Relaxed structures: P63/m AcCl3(10-11) on Fd-3m Si(100)

1 cell of AcCl3(10-11) on 4 of Si(100), with [1-210] along [011]; the film is strained by +0.9% and −4.1% in the plane and +0.4% along its normal. The learned potential PET-MAD placed the film on the substrate, for up to three pairs of terminations. DFT then relaxed up to 6 Å on each side of the interface, with the rest of the substrate held and the rest of the film rigid, and the same atoms of each slab alone.

The interface (10 Ac, 30 Cl, 8 H and 68 Si atoms), relaxed in r2SCAN+rVV10:
116
Lattice="-7.6806 0 0 -3.8403 -7.6806 0 0 0 56" pbc="T T F"
H -9.598 -6.021 6.731
H -5.758 -6.021 6.731
H -5.758 -2.181 6.731
H -1.918 -2.181 6.731
H -9.606 -3.99 7.881
H -5.766 -3.99 7.881
H -5.766 -0.15 7.881
H -1.926 -0.15 7.881
Si -9.601 -5.457 8.105
Si -5.761 -5.457 8.105
Si -5.761 -1.617 8.105
Si -1.92 -1.617 8.105
Si -7.682 -5.785 9.396
Si -3.842 -5.785 9.396
Si -7.682 -1.945 9.396
Si -3.842 -1.945 9.396
Si -7.68 -3.863 10.752
Si -3.84 -3.863 10.752
Si -7.68 -0.022 10.752
Si -3.84 -0.022 10.752
Si -9.601 -7.679 12.108
Si -5.761 -7.679 12.108
Si -5.761 -3.838 12.108
Si -1.921 -3.838 12.108
Si -9.601 -5.76 13.463
Si -5.76 -5.76 13.463
Si -5.76 -1.92 13.463
Si -1.92 -1.92 13.463
Si -7.681 -5.76 14.821
Si -3.84 -5.76 14.821
Si -7.681 -1.92 14.821
Si -3.84 -1.92 14.821
Si -7.681 -3.84 16.178
Si -3.84 -3.84 16.178
Si -3.84 0 16.178
Si 0 0 16.178
Si -5.76 -3.84 17.536
Si -1.92 -3.84 17.536
Si -5.76 0 17.536
Si -1.92 0 17.536
Si -9.601 -5.76 18.894
Si -5.76 -5.76 18.894
Si -5.76 -1.92 18.894
Si -1.92 -1.92 18.894
Si -7.681 -5.76 20.252
Si -3.84 -5.76 20.252
Si -7.681 -1.92 20.252
Si -3.84 -1.92 20.252
Si -7.681 -3.84 21.609
Si -3.84 -3.84 21.609
Si -3.84 0 21.609
Si 0 0 21.609
Si -5.76 -3.84 22.967
Si -1.92 -3.84 22.967
Si -5.76 0 22.967
Si -1.92 0 22.967
Si -9.601 -5.76 24.325
Si -5.76 -5.76 24.325
Si -5.76 -1.92 24.325
Si -1.92 -1.92 24.325
Si -3.825 -5.827 25.699
Si -7.694 -5.697 25.678
Si -3.841 -2.001 25.675
Si -7.682 -1.852 25.687
Si -3.938 -0.017 26.89
Si -7.694 -3.731 27.045
Si -3.816 -3.951 27.074
Si -7.622 -0.009 27.175
Si -2.055 -0.002 28.256
Si -5.756 -3.741 28.392
Si -9.562 -3.927 28.492
Si -5.624 -0.056 28.528
Si -6.608 -5.728 29.34
Si -2.805 -1.917 29.4
Si -8.977 -5.828 29.892
Si -5.15 -1.995 29.905
Cl -5.282 -5.894 31.193
Cl -1.967 -1.477 31.486
Ac -3.229 -4.059 32.458
Cl -8.035 -4.079 32.752
Ac -7.465 -6.902 33.079
Cl -10.42 -6.89 33.269
Cl -4.675 -1.92 33.938
Cl -5.432 -5.151 34.435
Cl -1.6 -0.844 34.795
Cl -2.358 -4.098 35.344
Cl -8.229 -6.821 35.999
Ac -3.586 -6.665 36.207
Ac -3.596 -1.914 36.851
Cl -6.64 -1.745 37.032
Cl -4.838 -4.445 37.811
Cl -5.594 -7.648 38.235
Cl -9.257 -3.411 38.577
Cl -10.011 -6.617 39.002
Cl -4.363 -1.633 39.788
Ac -7.414 -1.466 39.967
Ac -3.596 -4.395 40.61
Cl -6.64 -4.226 40.791
Cl -4.838 -6.926 41.57
Cl -1.754 -2.448 41.993
Cl -9.257 -5.892 42.336
Cl -6.171 -1.417 42.76
Cl -4.363 -4.114 43.547
Ac -7.414 -3.947 43.725
Ac -3.621 -6.876 44.379
Cl -6.648 -6.778 44.477
Cl -1.056 -1.792 45.283
Cl -9.382 -5.022 45.854
Cl -5.437 -0.864 45.937
Cl -6.107 -4.096 46.422
Cl -4.375 -6.758 47.318
Ac -7.436 -6.744 47.434
Ac -7.431 -1.938 47.95
Cl -2.546 -1.601 48.572
Cl -7.702 -4.535 49.382
Cl -5.609 -0.229 49.404

The strained slab of P63/m AcCl3(10-11) alone (10 Ac and 30 Cl atoms), relaxed in r2SCAN+rVV10:
40
Lattice="-7.6806 0 0 -3.8403 -7.6806 0 0 0 32" pbc="T T F"
Cl -5.453 -5.827 6.851
Cl -3.313 -1.521 6.874
Cl -8.53 -4.439 7.676
Ac -3.646 -4.098 8.256
Ac -7.468 -6.982 8.766
Cl -10.487 -6.927 8.96
Cl -4.889 -1.946 9.822
Cl -5.651 -5.17 10.267
Cl -1.653 -0.925 10.453
Cl -2.387 -4.169 10.974
Cl -8.281 -6.896 11.748
Ac -3.619 -6.753 11.906
Ac -3.634 -2 12.566
Cl -6.678 -1.831 12.747
Cl -4.877 -4.531 13.526
Cl -1.792 -0.053 13.95
Cl -9.296 -3.497 14.293
Cl -10.049 -6.703 14.717
Cl -4.402 -1.719 15.504
Ac -7.452 -1.552 15.682
Ac -3.634 -4.481 16.325
Cl -6.678 -4.312 16.506
Cl -4.877 -7.012 17.285
Cl -1.792 -2.534 17.709
Cl -9.296 -5.978 18.051
Cl -6.209 -1.503 18.475
Cl -4.401 -4.2 19.262
Ac -7.453 -4.033 19.44
Ac -3.66 -6.962 20.094
Cl -6.686 -6.864 20.193
Cl -1.094 -1.878 20.999
Cl -9.42 -5.108 21.57
Cl -5.476 -0.95 21.652
Cl -6.145 -4.182 22.137
Cl -4.413 -6.844 23.033
Ac -7.474 -6.83 23.149
Ac -7.47 -2.024 23.665
Cl -2.585 -1.687 24.287
Cl -7.74 -4.621 25.098
Cl -5.647 -0.315 25.119
